Relaxed point defects in BiVO4 (I41/a)

Each is one defect in a periodic cell, named by the atoms that it adds and removes. Nearby atoms may have rearranged, and its site needn't be the most stable one. Unless it was free, the lattice is the bulk crystal's, which may come from another functional.

O in place of one V atom (Bi10O41V9, charge -3), loosely relaxed in r2SCAN:
60
Lattice="7.6823 2.5608 -5.8112 -2.5608 7.6823 -5.8112 7.6823 2.5608 5.8112" pbc="T T T"
O 6.951 10.318 -9.313
O 5.771 7.798 -8.241
Bi 7.596 6.378 -7.416
V 5.087 8.998 -7.24
O 6.375 4.527 -6.357
O 3.808 8.229 -6.365
O 6.44 9.673 -6.378
O 9.029 8.218 -6.324
O 1.218 7.038 -5.341
O 6.279 7.138 -5.303
O 9.022 10.67 -5.312
O 11.535 12.218 -5.268
O 3.826 5.726 -5.24
O 8.861 5.671 -5.146
V -0.032 6.43 -4.37
Bi 7.751 8.91 -4.386
Bi 2.593 9.083 -4.393
V 10.24 11.472 -4.369
Bi 7.616 3.895 -4.324
V 5.085 6.438 -4.314
V 10.19 6.393 -4.338
Bi 2.522 3.846 -4.247
O 4.295 2.451 -3.477
O 5.876 5.146 -3.473
O 0.711 5.224 -3.382
O 10.989 5.157 -3.44
O 9.535 7.692 -3.388
O 4.437 7.819 -3.431
O 10.911 10.276 -3.366
O 6.514 10.63 -3.437
O 3.274 5.265 -2.474
O 8.394 5.063 -2.361
O 6.93 7.608 -2.373
O 12.06 7.619 -2.368
O 6.929 2.597 -2.339
O 1.82 2.766 -2.329
O 1.776 7.703 -2.31
O 8.431 10.017 -2.307
V 2.45 1.221 -1.677
V 2.551 6.432 -1.454
V 12.807 6.354 -1.475
Bi 10.244 3.794 -1.42
V 7.652 6.341 -1.448
Bi 5.063 8.877 -1.407
Bi 10.207 8.956 -1.423
Bi 5.071 3.715 -1.258
O 3.727 1.869 -0.694
O 1.251 0.634 -0.631
O 3.891 7.184 -0.612
O 6.391 5.624 -0.516
O 11.557 5.629 -0.528
O 8.927 7.042 -0.531
O 3.682 4.533 0.436
O 6.002 3.069 0.505
O 6.381 8.214 0.536
O 9.255 4.51 0.644
O 8.337 3.719 1.412
Bi 5.272 6.288 1.503
O 6.909 5.483 2.443
O 5.888 2.513 3.425

O in place of one V atom (Bi10O41V9, charge -5), loosely relaxed in r2SCAN:
60
Lattice="7.6823 2.5608 -5.8112 -2.5608 7.6823 -5.8112 7.6823 2.5608 5.8112" pbc="T T T"
O 6.925 10.235 -9.282
O 5.711 7.714 -8.182
Bi 7.614 6.516 -7.279
V 5.12 9.042 -7.3
O 8.929 8.301 -6.453
O 6.436 9.669 -6.389
O 6.484 4.57 -6.344
O 3.858 8.44 -6.309
O 3.893 5.773 -5.346
O 1.343 7.172 -5.288
O 8.784 10.796 -5.279
O 11.42 12.323 -5.28
O 8.731 5.775 -5.189
O 6.316 7.136 -5.209
Bi 7.589 3.827 -4.401
V 0.047 6.456 -4.392
Bi 2.678 9.287 -4.378
V 10.139 11.512 -4.397
V 5.073 6.363 -4.303
V 10.102 6.367 -4.335
Bi 7.729 8.86 -4.252
O 11.005 5.084 -3.57
O 5.832 4.983 -3.538
O 5.965 9.99 -3.488
O 4.225 2.419 -3.405
O 9.66 7.723 -3.35
O 10.824 10.331 -3.432
O 0.805 5.339 -3.333
O 4.458 7.688 -3.344
O 8.538 5.273 -2.657
O 3.37 5.309 -2.469
O 6.939 2.695 -2.352
O 12.293 7.483 -2.441
O 1.869 7.806 -2.37
O 7.058 7.558 -2.343
O 8.375 10.008 -2.259
O 1.93 2.932 -1.975
V 2.477 1.241 -1.557
Bi 4.921 3.749 -1.521
V 2.559 6.47 -1.515
Bi 10.22 3.813 -1.443
V 7.839 6.182 -1.384
V 12.899 6.283 -1.391
Bi 5.268 8.707 -1.442
Bi 10.194 9.007 -1.35
O 6.231 5.678 -0.832
O 3.861 1.839 -0.644
O 11.532 5.604 -0.603
O 1.328 0.563 -0.499
O 3.783 7.172 -0.507
O 8.985 7.262 -0.542
O 8.611 4.819 -0.192
O 3.445 4.489 0.319
O 6.525 8.16 0.537
O 5.798 3.558 0.693
Bi 5.476 5.698 1.312
Bi 9.427 5.864 1.528
O 7.368 5.617 2.238
O 9.052 3.637 2.62
O 5.978 2.494 3.491

O in place of one V atom (Bi10O41V9, charge -2, atomic moments summing to 0.9 μB), loosely relaxed in r2SCAN:
60
Lattice="7.6823 2.5608 -5.8112 -2.5608 7.6823 -5.8112 7.6823 2.5608 5.8112" pbc="T T T"
O 6.95 10.154 -9.257
O 5.816 7.696 -8.109
Bi 7.716 6.424 -7.211
V 5.152 9.01 -7.21
O 8.899 8.213 -6.469
O 6.455 4.538 -6.332
O 3.859 8.386 -6.283
O 6.419 9.731 -6.259
O 3.857 5.714 -5.32
O 8.911 5.733 -5.285
O 6.389 7.106 -5.249
O 1.325 7.197 -5.232
O 8.822 10.888 -5.241
O 11.477 12.29 -5.211
Bi 2.417 3.79 -4.533
Bi 7.695 3.782 -4.386
V 5.127 6.33 -4.354
V 0.034 6.381 -4.372
V 10.242 6.386 -4.352
V 10.195 11.538 -4.358
Bi 2.538 8.946 -4.232
Bi 7.594 8.967 -4.25
O 5.825 4.977 -3.5
O 0.732 5.066 -3.46
O 10.988 5.079 -3.487
O 10.937 10.235 -3.498
O 4.416 7.531 -3.35
O 5.96 9.869 -3.355
O 4.401 2.499 -3.343
O 9.649 7.617 -3.344
O 8.396 5.154 -2.464
O 1.873 7.632 -2.451
O 1.771 2.523 -2.4
O 7.021 2.611 -2.342
O 3.344 5.089 -2.333
O 7.103 7.556 -2.254
O 12.143 7.656 -2.348
O 8.465 10.233 -2.326
Bi 5.291 8.929 -1.616
V 2.552 1.288 -1.476
Bi 5.087 3.847 -1.535
V 2.551 6.37 -1.489
V 12.856 6.383 -1.444
Bi 10.269 8.999 -1.433
Bi 10.165 3.875 -1.304
V 7.804 6.253 -1.292
O 6.302 5.677 -0.604
O 1.308 0.533 -0.531
O 3.768 2.047 -0.523
O 11.563 5.69 -0.52
O 9.046 7.372 -0.516
O 3.69 7.109 -0.442
O 8.903 5.007 0.046
O 3.78 4.603 0.515
O 6.453 8.198 0.541
O 6.23 3.318 0.767
Bi 5.02 6.423 1.341
O 7.212 3.955 1.441
O 6.756 4.976 2.202
O 5.859 2.5 3.489

O in place of one V atom (Bi10O41V9, charge -4, atomic moments summing to 0.9 μB), loosely relaxed in r2SCAN:
60
Lattice="7.6823 2.5608 -5.8112 -2.5608 7.6823 -5.8112 7.6823 2.5608 5.8112" pbc="T T T"
O 6.921 10.257 -9.304
O 5.722 7.707 -8.165
Bi 7.605 6.492 -7.287
V 5.12 9.04 -7.298
O 8.883 8.271 -6.36
O 6.428 9.682 -6.389
O 6.468 4.574 -6.349
O 3.856 8.448 -6.299
O 3.891 5.788 -5.36
O 1.319 7.17 -5.303
O 8.788 10.767 -5.271
O 11.436 12.307 -5.285
O 8.778 5.719 -5.217
O 6.368 7.126 -5.202
Bi 7.572 3.818 -4.404
V 10.11 6.36 -4.357
V 0.027 6.471 -4.4
V 10.143 11.516 -4.393
V 5.086 6.367 -4.323
Bi 7.786 8.813 -4.31
Bi 2.676 9.278 -4.348
O 11.013 5.106 -3.552
O 5.812 4.984 -3.534
O 5.871 10.051 -3.546
O 4.231 2.433 -3.413
O 9.597 7.764 -3.427
O 10.838 10.36 -3.417
O 0.781 5.351 -3.332
O 4.481 7.664 -3.339
O 8.522 5.288 -2.661
O 6.943 2.701 -2.352
O 3.319 5.29 -2.416
O 12.262 7.473 -2.441
O 7.058 7.589 -2.318
O 1.876 7.759 -2.311
O 8.373 10.07 -2.297
O 1.914 2.882 -2.023
V 2.503 1.266 -1.523
Bi 4.945 3.758 -1.537
Bi 10.216 3.815 -1.412
V 7.837 6.208 -1.403
V 12.881 6.282 -1.385
V 2.536 6.439 -1.44
Bi 5.234 8.649 -1.356
Bi 10.19 9.04 -1.351
O 6.249 5.657 -0.835
O 3.848 1.844 -0.594
O 11.535 5.594 -0.574
O 1.305 0.567 -0.544
O 3.797 7.146 -0.474
O 8.995 7.292 -0.547
O 8.665 4.872 -0.177
O 3.462 4.478 0.314
O 6.507 8.155 0.535
O 5.817 3.533 0.697
Bi 5.509 5.659 1.324
Bi 9.5 6.024 1.469
O 7.43 5.584 2.223
O 9.035 3.558 2.501
O 5.974 2.503 3.491

O in place of one V atom (Bi10O41V9, charge -6, atomic moments summing to 0.9 μB), loosely relaxed in r2SCAN:
60
Lattice="7.6823 2.5608 -5.8112 -2.5608 7.6823 -5.8112 7.6823 2.5608 5.8112" pbc="T T T"
O 6.919 10.204 -9.299
O 5.718 7.705 -8.191
Bi 7.626 6.523 -7.285
V 5.111 9.034 -7.316
O 8.918 8.306 -6.475
O 6.488 4.576 -6.352
O 6.41 9.668 -6.404
O 3.861 8.441 -6.31
O 3.905 5.772 -5.337
O 1.345 7.178 -5.296
O 8.807 10.803 -5.253
O 8.72 5.785 -5.198
O 6.313 7.139 -5.23
Bi 7.612 3.855 -4.357
V 0.052 6.444 -4.416
Bi 2.682 9.28 -4.368
V 10.144 11.511 -4.371
V 10.075 6.349 -4.303
V 5.086 6.373 -4.305
Bi 7.726 8.848 -4.227
O 11.021 5.065 -3.585
O 5.85 4.997 -3.532
O 5.96 10.005 -3.496
O 4.216 2.411 -3.369
O 0.804 5.333 -3.355
O 4.462 7.702 -3.363
O 10.849 10.322 -3.42
O 9.64 7.708 -3.317
O 8.611 5.187 -2.65
O 3.384 5.304 -2.466
O 6.929 2.698 -2.357
O 12.282 7.483 -2.431
O 7.01 7.612 -2.396
O 1.907 7.772 -2.422
O 8.39 10.017 -2.264
O 1.926 2.935 -1.96
V 2.494 1.253 -1.555
Bi 4.909 3.766 -1.521
Bi 10.166 3.85 -1.482
V 2.56 6.474 -1.523
V 12.893 6.286 -1.377
Bi 5.282 8.703 -1.45
V 7.815 6.205 -1.348
Bi 10.2 8.988 -1.348
O 6.177 5.673 -0.833
O 3.866 1.845 -0.627
O 11.516 5.624 -0.597
O 1.356 0.565 -0.498
O 3.784 7.176 -0.513
O 9.01 7.276 -0.514
O 8.64 4.764 -0.172
O 3.417 4.481 0.352
O 6.531 8.136 0.513
O 13.96 4.658 0.552
O 5.786 3.567 0.705
Bi 5.451 5.719 1.303
Bi 9.456 5.848 1.5
O 7.372 5.623 2.211
O 9.049 3.645 2.624
O 5.958 2.506 3.485

O in place of one Bi atom (Bi9O41V10, charge +1), loosely relaxed in r2SCAN:
60
Lattice="7.6823 2.5608 -5.8112 -2.5608 7.6823 -5.8112 7.6823 2.5608 5.8112" pbc="T T T"
O 6.996 10.061 -9.104
O 5.883 7.586 -8.158
Bi 7.839 6.478 -7.278
V 5.217 8.854 -7.178
O 8.994 8.279 -6.409
O 6.499 9.685 -6.344
O 6.388 4.711 -6.079
O 4.083 7.975 -6.072
O 11.247 12.255 -5.585
O 3.781 5.543 -5.367
O 9.129 5.764 -5.448
O 6.536 7.277 -5.361
O 1.244 7.18 -5.216
O 8.824 10.822 -5.217
V 4.94 6.759 -4.819
O 6.642 4.431 -4.716
V 10.251 6.383 -4.387
V 10.221 11.541 -4.426
Bi 2.562 3.829 -4.317
V -0.035 6.388 -4.333
Bi 2.425 9.006 -4.305
Bi 7.716 9.027 -4.312
O 5.937 5.25 -3.891
O 11.029 10.273 -3.565
O 4.457 2.61 -3.478
O 10.92 5.017 -3.48
O 4.424 7.564 -3.469
O 9.548 7.707 -3.463
O 5.872 10.207 -3.484
O 0.737 5.086 -3.43
O 1.892 2.549 -2.373
O 3.316 5.118 -2.409
O 6.964 7.745 -2.355
O 8.445 10.242 -2.402
O 8.368 5.205 -2.331
O 1.895 7.767 -2.345
O 6.896 2.314 -2.182
O 12.107 7.609 -2.242
Bi 10.09 3.828 -1.53
V 2.62 6.428 -1.506
V 2.608 1.269 -1.446
Bi 5.172 3.756 -1.391
V 7.648 6.435 -1.428
Bi 10.173 8.842 -1.443
V 12.731 6.321 -1.313
Bi 5.174 9.031 -1.293
O 1.353 0.527 -0.588
O 3.983 1.971 -0.566
O 11.36 5.591 -0.629
O 6.341 5.705 -0.546
O 3.883 7.073 -0.529
O 8.933 7.213 -0.501
O 6.389 3.112 0.516
O 8.868 4.582 0.499
O 3.924 4.491 0.561
O 6.29 8.236 0.559
Bi 5.123 6.399 1.442
V 7.662 3.832 1.46
O 6.984 5.104 2.422
O 5.829 2.692 3.452

O in place of one Bi atom (Bi9O41V10, charge -1), loosely relaxed in r2SCAN:
60
Lattice="7.6823 2.5608 -5.8112 -2.5608 7.6823 -5.8112 7.6823 2.5608 5.8112" pbc="T T T"
O 6.956 10.09 -9.239
O 4.71 10.102 -8.488
O 5.919 7.532 -8.102
V 5.24 8.838 -7.276
Bi 7.703 6.23 -7.102
O 3.806 8.305 -6.488
O 6.301 4.568 -6.403
O 8.906 8.285 -6.375
O 6.405 9.66 -6.347
O 11.274 12.158 -5.482
O 9.084 5.728 -5.355
O 6.422 7.131 -5.302
O 1.316 7.238 -5.306
O 8.86 10.838 -5.253
O 3.846 5.681 -5.241
V 0.107 6.198 -4.61
V 10.244 6.389 -4.354
Bi 2.539 9.011 -4.352
V 10.202 11.526 -4.384
Bi 2.631 3.827 -4.338
V 5.132 6.427 -4.331
Bi 7.682 8.957 -4.341
O 8.187 2.837 -3.753
O 4.437 2.64 -3.468
O 9.528 7.734 -3.495
O 4.388 7.76 -3.49
O 11.01 10.247 -3.465
O 10.95 5.084 -3.425
O 0.748 5.174 -3.441
O 5.853 10.265 -3.439
O 5.78 5.313 -3.265
O 8.52 10.276 -2.461
O 1.851 2.54 -2.421
O 1.809 7.724 -2.402
O 12.026 7.686 -2.423
O 3.243 5.045 -2.319
O 6.949 7.821 -2.316
O 8.523 5.428 -2.152
V 2.605 1.273 -1.508
Bi 5.06 3.94 -1.487
V 2.497 6.409 -1.487
V 12.742 6.417 -1.481
Bi 10.257 9.038 -1.527
Bi 10.225 3.933 -1.439
Bi 5.078 9.085 -1.431
V 7.59 6.543 -1.334
O 1.367 0.493 -0.656
O 3.863 2.023 -0.581
O 11.375 5.728 -0.589
O 6.283 5.723 -0.53
O 3.759 7.055 -0.544
O 8.672 7.404 -0.218
O 6.455 3.129 0.488
O 3.894 4.509 0.533
O 8.965 4.599 0.518
O 6.261 8.244 0.568
V 7.694 3.854 1.437
Bi 5.069 6.352 1.438
O 6.955 5.117 2.346
O 5.801 2.601 3.393

O in place of one Bi atom (Bi9O41V10, charge -3), loosely relaxed in r2SCAN:
60
Lattice="7.6823 2.5608 -5.8112 -2.5608 7.6823 -5.8112 7.6823 2.5608 5.8112" pbc="T T T"
O 7.04 10.116 -9.142
O 5.852 7.641 -8.164
Bi 7.798 6.453 -7.231
V 5.125 8.91 -7.229
O 6.817 4.407 -6.67
O -1.077 8.131 -6.375
O 3.863 8.127 -6.299
O 8.954 8.354 -6.312
O 6.389 9.651 -6.304
O 5.797 4.454 -5.616
O 9.157 5.771 -5.468
O 11.346 12.081 -5.409
O 6.488 7.056 -5.3
O 1.288 7.185 -5.283
O 8.902 10.81 -5.204
O 3.674 5.711 -5.098
Bi 2.566 3.837 -4.37
V -0.018 6.427 -4.388
V 5.134 6.399 -4.364
V 10.27 6.376 -4.375
Bi 2.589 8.941 -4.355
Bi 7.681 8.948 -4.333
V 10.22 11.501 -4.325
O 4.437 2.648 -3.453
O 10.946 5.044 -3.457
O 0.726 5.139 -3.498
O 9.521 7.665 -3.457
O 4.504 7.8 -3.531
O 11.006 10.205 -3.439
O 5.868 10.295 -3.396
O 5.727 5.397 -3.17
O 1.838 2.518 -2.378
O 1.949 7.677 -2.387
O 8.52 10.276 -2.443
O 6.923 2.465 -2.277
O 3.182 5.019 -2.293
O 8.443 5.204 -2.277
O 12.117 7.679 -2.27
O 6.993 7.785 -2.284
V 2.637 1.275 -1.47
Bi 5.193 3.824 -1.519
Bi 10.138 3.847 -1.546
V 2.596 6.398 -1.44
V 7.676 6.44 -1.403
V 12.749 6.359 -1.389
Bi 5.14 9.048 -1.367
Bi 10.225 8.974 -1.417
O 3.954 2.001 -0.588
O 11.341 5.674 -0.599
O 3.942 7.041 -0.579
O 6.437 5.681 -0.465
O 8.92 7.189 -0.446
O 8.956 4.538 0.496
O 6.433 3.086 0.55
O 3.925 4.539 0.607
O 6.322 8.24 0.556
V 7.698 3.846 1.449
Bi 5.153 6.43 1.458
O 6.997 5.15 2.333
O 5.773 2.534 3.465

O in place of one Bi atom (Bi9O41V10, charge -5), loosely relaxed in r2SCAN:
60
Lattice="7.6823 2.5608 -5.8112 -2.5608 7.6823 -5.8112 7.6823 2.5608 5.8112" pbc="T T T"
O 7.008 10.094 -9.043
O 5.896 7.586 -8.218
V 5.174 8.936 -7.366
Bi 7.756 6.252 -7.269
O 6.492 4.452 -6.67
O 3.872 8.217 -6.498
O 8.981 8.249 -6.359
O 6.39 9.579 -6.335
O 9.155 5.709 -5.448
O 1.021 7.163 -5.381
O 11.263 12.158 -5.383
O 8.907 10.72 -5.279
O 6.496 6.859 -5.159
O 3.38 6.283 -4.9
O 5.004 4.575 -4.544
Bi 2.781 4.084 -4.423
V 10.289 6.348 -4.397
Bi 2.792 8.514 -4.42
V -0.1 6.394 -4.333
Bi 7.651 8.906 -4.328
V 10.186 11.446 -4.345
V 5.254 6.21 -4.138
O 0.737 5.102 -3.524
O 9.495 7.663 -3.509
O 11.045 10.171 -3.492
O 5.905 10.329 -3.457
O 10.935 5.069 -3.443
O 4.633 7.874 -3.428
O 4.339 2.409 -3.301
O 6.01 5.785 -2.615
O 8.544 10.234 -2.553
O 1.857 2.652 -2.462
O 6.987 2.537 -2.392
O 1.961 7.615 -2.411
O 12.026 7.664 -2.435
O 3.311 5.07 -2.335
O 8.477 5.176 -2.265
O 7.099 8.001 -2.153
V 2.681 1.342 -1.654
V 12.817 6.337 -1.603
Bi 5.27 3.751 -1.502
Bi 10.193 3.896 -1.546
Bi 10.15 8.907 -1.513
Bi 5.176 9.068 -1.487
V 2.614 6.362 -1.428
V 7.628 6.415 -1.448
O 1.454 0.598 -0.779
O 3.936 1.985 -0.658
O 11.481 5.702 -0.658
O 3.924 7.055 -0.553
O 9.003 7.147 -0.569
O 6.665 5.671 -0.241
O 6.493 3.062 0.452
O 3.927 4.509 0.531
O 9.041 4.51 0.483
O 6.225 8.3 0.596
V 7.724 3.87 1.359
Bi 5.137 6.398 1.468
O 6.987 5.089 2.347
O 5.788 2.48 3.291

O in place of one Bi atom (Bi9O41V10, charge -2, atomic moments summing to 0.9 μB), loosely relaxed in r2SCAN:
60
Lattice="7.6823 2.5608 -5.8112 -2.5608 7.6823 -5.8112 7.6823 2.5608 5.8112" pbc="T T T"
O 7.022 10.106 -9.166
O 5.851 7.643 -8.145
Bi 7.832 6.549 -7.251
V 5.106 8.915 -7.224
O 6.835 4.367 -6.594
O -1.101 8.15 -6.383
O 8.907 8.336 -6.367
O 3.82 8.15 -6.312
O 6.362 9.646 -6.29
O 5.912 4.414 -5.621
O 9.138 5.781 -5.472
O 11.331 12.134 -5.438
O 6.48 7.047 -5.275
O 1.296 7.152 -5.272
O 8.926 10.78 -5.204
O 3.79 5.673 -5.143
Bi 2.561 3.838 -4.351
V -0.022 6.408 -4.385
V 10.255 6.376 -4.375
Bi 2.555 8.954 -4.38
V 5.145 6.44 -4.309
Bi 7.689 8.968 -4.32
V 10.234 11.506 -4.338
O 4.432 2.647 -3.465
O 10.923 5.034 -3.456
O 0.71 5.115 -3.466
O 9.526 7.681 -3.463
O 4.478 7.816 -3.497
O 11.03 10.232 -3.442
O 5.884 10.302 -3.377
O 5.756 5.395 -3.153
O 1.832 2.573 -2.38
O 1.942 7.695 -2.394
O 8.517 10.277 -2.422
O 6.938 2.49 -2.285
O 3.191 5.079 -2.333
O 8.432 5.205 -2.285
O 12.147 7.636 -2.251
O 6.992 7.792 -2.273
Bi 10.088 3.832 -1.567
V 2.613 1.297 -1.48
Bi 5.222 3.822 -1.528
V 2.592 6.424 -1.455
V 12.718 6.287 -1.412
V 7.679 6.44 -1.395
Bi 5.186 9.004 -1.369
Bi 10.206 8.997 -1.415
O 3.922 1.997 -0.585
O 11.343 5.621 -0.618
O 3.921 7.045 -0.554
O 6.44 5.68 -0.459
O 8.933 7.181 -0.451
O 8.964 4.546 0.509
O 6.437 3.084 0.551
O 3.914 4.53 0.612
O 6.318 8.232 0.551
V 7.701 3.843 1.456
Bi 5.159 6.402 1.452
O 6.987 5.124 2.352
O 5.764 2.53 3.427

O in place of one Bi atom (Bi9O41V10, charge -4, atomic moments summing to 0.9 μB), loosely relaxed in r2SCAN:
60
Lattice="7.6823 2.5608 -5.8112 -2.5608 7.6823 -5.8112 7.6823 2.5608 5.8112" pbc="T T T"
O 7.047 10.056 -9.146
O 5.863 7.609 -8.182
Bi 7.772 6.257 -7.259
V 5.161 8.909 -7.264
O 6.804 4.4 -6.68
O -1.089 8.137 -6.431
O 3.849 8.172 -6.381
O 9.017 8.318 -6.326
O 6.4 9.558 -6.263
O 9.167 5.751 -5.483
O 11.249 12.25 -5.508
O 1.215 7.207 -5.348
O 4.944 4.683 -5.22
O 6.49 6.958 -5.229
O 8.881 10.795 -5.205
O 3.374 5.985 -5
Bi 2.67 3.867 -4.455
V 10.29 6.345 -4.391
V -0.03 6.384 -4.413
V 10.221 11.532 -4.38
V 5.203 6.302 -4.29
Bi 2.631 8.877 -4.323
Bi 7.728 8.941 -4.338
O 10.937 4.983 -3.501
O 0.741 5.114 -3.547
O 9.571 7.654 -3.486
O 4.505 7.777 -3.519
O 11.067 10.286 -3.52
O 4.456 2.573 -3.39
O 5.891 10.283 -3.414
O 5.919 5.513 -2.989
O 8.545 10.253 -2.471
O 1.862 2.507 -2.411
O 1.945 7.67 -2.388
O 7.014 2.535 -2.273
O 3.279 5.039 -2.339
O 8.496 5.248 -2.298
O 7.024 7.851 -2.256
O 12.178 7.665 -2.192
Bi 10.194 3.888 -1.561
V 2.659 1.261 -1.504
Bi 5.241 3.789 -1.474
V 2.62 6.377 -1.46
V 7.657 6.441 -1.434
Bi 10.229 8.959 -1.365
Bi 5.121 9.083 -1.409
V 12.884 6.393 -1.279
O 11.324 5.605 -0.657
O 3.951 1.995 -0.605
O 3.922 7.062 -0.553
O 8.914 7.187 -0.468
O 6.474 5.667 -0.43
O 6.444 3.065 0.548
O 8.968 4.506 0.461
O 3.957 4.495 0.597
O 6.262 8.233 0.554
V 7.723 3.835 1.423
Bi 5.166 6.427 1.456
O 7.029 5.152 2.292
O 5.738 2.553 3.444

V in place of one O atom (Bi10O39V11, charge +1, atomic moments summing to 1.6 μB), loosely relaxed in r2SCAN:
60
Lattice="7.6823 2.5608 -5.8112 -2.5608 7.6823 -5.8112 7.6823 2.5608 5.8112" pbc="T T T"
O 6.861 10.132 -9.214
O 5.946 7.542 -8.295
V 5.087 8.961 -7.657
Bi 7.663 6.412 -7.249
O 6.36 9.734 -6.551
O 3.871 8.219 -6.477
O 6.364 4.608 -6.299
O 8.98 8.259 -6.303
O 6.289 7.213 -5.357
O 1.188 7.119 -5.25
O 11.579 12.275 -5.277
O 3.794 5.72 -5.217
O 8.924 5.748 -5.217
V 5.195 8.958 -5.191
O 9.124 10.749 -5.207
Bi 2.599 3.842 -4.308
Bi 7.671 3.918 -4.331
V -0.054 6.335 -4.346
V 5.104 6.397 -4.316
V 10.212 6.419 -4.301
Bi 7.938 9.023 -4.262
V 10.321 11.595 -4.293
Bi 2.337 9 -4.232
O 4.438 7.915 -3.575
O 0.732 5.08 -3.454
O 4.37 2.585 -3.393
O 10.905 5.104 -3.378
O 5.89 5.173 -3.381
O 9.532 7.75 -3.381
O 11.1 10.377 -3.31
O 6.823 2.707 -2.5
O 1.81 2.55 -2.368
O 3.3 5.154 -2.377
O 1.863 7.656 -2.356
O 8.319 10.248 -2.399
O 8.476 5.114 -2.329
O 6.927 7.575 -2.3
O 12.013 7.694 -2.307
V 2.51 1.29 -1.44
Bi 5.098 3.733 -1.424
Bi 10.249 3.805 -1.392
V 2.583 6.39 -1.427
V 7.739 6.369 -1.404
V 12.801 6.403 -1.42
Bi 5.085 8.913 -1.315
Bi 10.28 8.999 -1.323
O 3.92 7.12 -0.559
O 1.226 0.583 -0.541
O 3.815 1.984 -0.531
O 11.571 5.679 -0.459
O 8.998 7.09 -0.502
O 6.674 5.403 -0.29
O 6.463 2.861 0.547
O 6.373 8.148 0.501
O 3.81 4.513 0.587
O 9.207 4.468 0.644
V 7.516 4.296 1.052
Bi 5.057 6.378 1.574
O 6.859 5.086 2.437
O 5.831 2.551 3.481

V in place of one O atom (Bi10O39V11, charge +3, atomic moments summing to 1.8 μB), loosely relaxed in r2SCAN:
60
Lattice="7.6823 2.5608 -5.8112 -2.5608 7.6823 -5.8112 7.6823 2.5608 5.8112" pbc="T T T"
O 6.854 10.184 -9.25
O 5.848 7.512 -8.276
V 4.943 8.946 -7.74
Bi 7.556 6.479 -7.307
O 6.344 9.609 -6.637
O 3.808 8.34 -6.395
O 6.353 4.66 -6.292
O 8.981 8.312 -6.312
O 6.282 7.183 -5.358
O 3.794 5.667 -5.256
V 5.28 8.893 -5.311
O 11.571 12.301 -5.284
O 8.99 5.801 -5.236
O 1.253 7.2 -5.238
O 9.109 10.726 -5.11
Bi 2.576 3.893 -4.466
Bi 7.711 3.926 -4.364
V -0.047 6.403 -4.38
V 5.098 6.335 -4.349
V 10.282 6.38 -4.309
Bi 8.045 8.925 -4.272
V 10.297 11.643 -4.277
Bi 2.352 8.99 -4.201
O 4.466 7.833 -3.655
O 9.665 7.845 -3.471
O 4.332 2.667 -3.444
O 10.863 5.023 -3.375
O 5.836 5.149 -3.374
O 0.712 5.223 -3.406
O 11.1 10.555 -3.203
O 6.856 2.798 -2.496
O 3.287 5.15 -2.389
O 6.985 7.584 -2.37
O 1.858 7.729 -2.421
O 8.441 5.146 -2.318
O 12.02 7.596 -2.324
O 8.353 10.082 -2.336
Bi 5.045 3.897 -1.553
V 2.48 1.145 -1.471
V 2.538 6.425 -1.488
Bi 10.151 3.819 -1.442
V 7.669 6.38 -1.374
V 12.779 6.387 -1.363
Bi 5.062 8.892 -1.254
Bi 10.263 8.984 -1.35
O 3.658 2.018 -0.654
O 3.83 7.121 -0.582
O 1.263 0.478 -0.459
O 6.391 5.584 -0.474
O 8.965 7.187 -0.5
O 11.497 5.643 -0.436
O 9.066 4.589 0.506
O 6.36 8.15 0.522
O 3.934 4.368 0.604
O 7.132 2.708 1.229
Bi 5.127 6.322 1.465
V 8.016 4.15 1.794
O 6.857 5.312 2.402
O 9.23 4.678 3.177
O 5.829 2.553 3.548

V in place of one O atom (Bi10O39V11, charge +5, atomic moments summing to 1.9 μB), loosely relaxed in r2SCAN:
60
Lattice="7.6823 2.5608 -5.8112 -2.5608 7.6823 -5.8112 7.6823 2.5608 5.8112" pbc="T T T"
O 6.698 9.921 -9.029
O 5.739 7.523 -8.224
V 5.354 9.127 -7.723
Bi 7.525 6.453 -7.19
O 6.45 4.597 -6.364
O 9.107 8.226 -6.439
O 3.976 8.684 -6.377
O 6.45 9.596 -6.381
O 3.868 5.72 -5.335
O 8.871 5.871 -5.266
O 8.971 10.802 -5.261
O 11.53 12.335 -5.292
O 6.179 7.15 -5.248
O 1.157 7.202 -5.101
V 5.198 8.732 -5.132
Bi 2.575 4.009 -4.537
Bi 7.67 3.91 -4.358
Bi 8.1 8.962 -4.374
V 10.238 11.624 -4.357
V -0.092 6.303 -4.319
V 10.213 6.379 -4.339
V 4.948 6.293 -4.163
Bi 2.207 9.012 -4.226
O 5.564 10.136 -3.889
O 4.286 7.888 -3.623
O 5.87 4.989 -3.483
O 4.267 2.592 -3.438
O 10.712 4.963 -3.438
O 0.673 5.053 -3.439
O 9.678 7.809 -3.432
O 10.928 10.38 -3.423
O 3.506 5.447 -2.665
O 1.575 2.29 -2.549
O 6.866 2.739 -2.502
O 6.829 7.568 -2.398
O 1.754 7.798 -2.383
O 8.324 10.09 -2.382
O 8.367 5.219 -2.318
O 12.029 7.634 -2.335
Bi 5.112 3.843 -1.654
V 2.577 6.498 -1.578
V 2.535 1.139 -1.463
Bi 10.294 8.955 -1.529
Bi 10.207 3.947 -1.357
V 7.617 6.436 -1.383
V 12.794 6.407 -1.402
Bi 5.073 8.945 -1.312
O 3.717 1.947 -0.602
O 3.806 7.17 -0.579
O 8.987 7.278 -0.582
O 1.301 0.494 -0.489
O 6.34 5.568 -0.52
O 11.475 5.673 -0.483
O 6.366 8.128 0.477
O 3.887 4.338 0.589
O 8.922 4.739 0.552
Bi 5.081 6.286 1.339
V 8.194 4.191 1.971
O 6.779 5.028 2.293
O 5.729 2.568 3.468
